Relaxed structures from a DFT study of gaseous HfCl3(NC4H8); name: trichloro(pyrrolidino)hafnium

They can include metastable forms and fragments. An ion may have rearranged or come apart. Learned potentials proposed many of the starting structures.

The neutral form of HfCl3(NC4H8) (4 C, 3 Cl, 8 H, 1 Hf and 1 N atoms, singlet), relaxed in ωB97X-D3(BJ):
17
pbc="F F F"
Hf 1.535 0.81 -1.741
Cl 3.472 1.756 -0.84
Cl 0.032 2.437 -2.527
Cl 1.956 -0.754 -3.441
C -0.712 0.03 1.683
C -1.623 -0.228 0.458
C -0.666 -0.752 -0.625
N 0.624 -0.142 -0.276
C 0.722 -0.242 1.177
H -0.81 1.07 2.027
H -0.962 -0.619 2.536
H -2.089 0.708 0.119
H -2.431 -0.945 0.667
H -0.98 -0.479 -1.649
H -0.58 -1.853 -0.593
H 1.044 -1.262 1.456
H 1.468 0.464 1.569

The cation of HfCl3(NC4H8) (4 C, 3 Cl, 8 H, 1 Hf and 1 N atoms, charge +1, doublet), relaxed in ωB97X-D3(BJ):
17
pbc="F F F"
Hf -0.798 1.405 -2.185
Cl -1.679 3.325 -1.297
Cl -2.343 -0.027 -3.084
Cl 1.115 1.67 -3.419
C -0.001 -0.501 1.812
C 0.995 -1.284 0.951
C 1.144 -0.392 -0.282
N -0.129 0.296 -0.428
C -0.94 0.104 0.765
H 0.504 0.303 2.37
H -0.541 -1.126 2.536
H 0.581 -2.262 0.658
H 1.958 -1.462 1.448
H 1.417 -0.892 -1.227
H 1.905 0.405 -0.131
H -1.744 -0.607 0.474
H -1.443 1.047 1.039

The anion of HfCl3(NC4H8) (4 C, 3 Cl, 8 H, 1 Hf and 1 N atoms, charge -1, doublet), relaxed in ωB97X-D3(BJ):
17
pbc="F F F"
Hf 1.528 0.844 -1.664
Cl 3.514 2.234 -1.924
Cl -0.085 2.682 -1.484
Cl 2.15 -0.969 -3.185
C -0.752 0.066 1.634
C -1.609 -0.227 0.378
C -0.593 -0.769 -0.654
N 0.707 -0.3 -0.19
C 0.662 -0.421 1.245
H -0.728 1.149 1.832
H -1.135 -0.432 2.541
H -2.072 0.698 0.002
H -2.416 -0.953 0.576
H -0.806 -0.41 -1.683
H -0.626 -1.878 -0.703
H 0.795 -1.48 1.563
H 1.467 0.167 1.715

The neutral form of HfCl2(NC4H8) (4 C, 2 Cl, 8 H, 1 Hf and 1 N atoms, doublet), relaxed in ωB97X-D3(BJ):
16
pbc="F F F"
Hf -1.939 1.547 0.949
Cl -1.223 3.634 1.771
Cl -4.119 0.845 0.4
C 1.515 -0.08 -0.641
C 0.459 -1.097 -1.139
C -0.632 -1.085 -0.051
N -0.496 0.228 0.585
C 0.949 0.44 0.695
H 2.51 -0.531 -0.508
H 1.623 0.749 -1.356
H 0.875 -2.106 -1.282
H 0.037 -0.776 -2.103
H -0.443 -1.879 0.696
H -1.649 -1.236 -0.447
H 1.347 -0.151 1.541
H 1.186 1.498 0.889

The cation of HfCl2(NC4H8) (4 C, 2 Cl, 8 H, 1 Hf and 1 N atoms, charge +1, singlet), relaxed in ωB97X-D3(BJ):
16
pbc="F F F"
Hf -1.89 1.376 1.256
Cl -1.087 3.521 1.246
Cl -3.797 0.951 0.065
C 1.426 0.01 -0.635
C 0.387 -1.025 -1.128
C -0.641 -1.139 0.01
N -0.499 0.136 0.755
C 0.961 0.401 0.775
H 2.449 -0.391 -0.611
H 1.438 0.894 -1.289
H 0.835 -2.005 -1.343
H -0.1 -0.681 -2.052
H -0.39 -1.961 0.7
H -1.675 -1.284 -0.335
H 1.41 -0.249 1.545
H 1.174 1.447 1.042

The anion of HfCl2(NC4H8) (4 C, 2 Cl, 8 H, 1 Hf and 1 N atoms, charge -1, singlet), relaxed in ωB97X-D3(BJ):
16
pbc="F F F"
Hf -1.93 1.642 0.896
Cl -3.696 1.21 -0.681
Cl -1.264 3.155 2.648
C 1.456 -0.081 -0.69
C 0.384 -1.125 -1.093
C -0.633 -1.088 0.07
N -0.482 0.237 0.642
C 0.95 0.475 0.66
H 2.465 -0.519 -0.606
H 1.503 0.73 -1.433
H 0.806 -2.134 -1.244
H -0.111 -0.828 -2.031
H -0.379 -1.871 0.818
H -1.671 -1.268 -0.252
H 1.427 -0.079 1.499
H 1.175 1.544 0.798
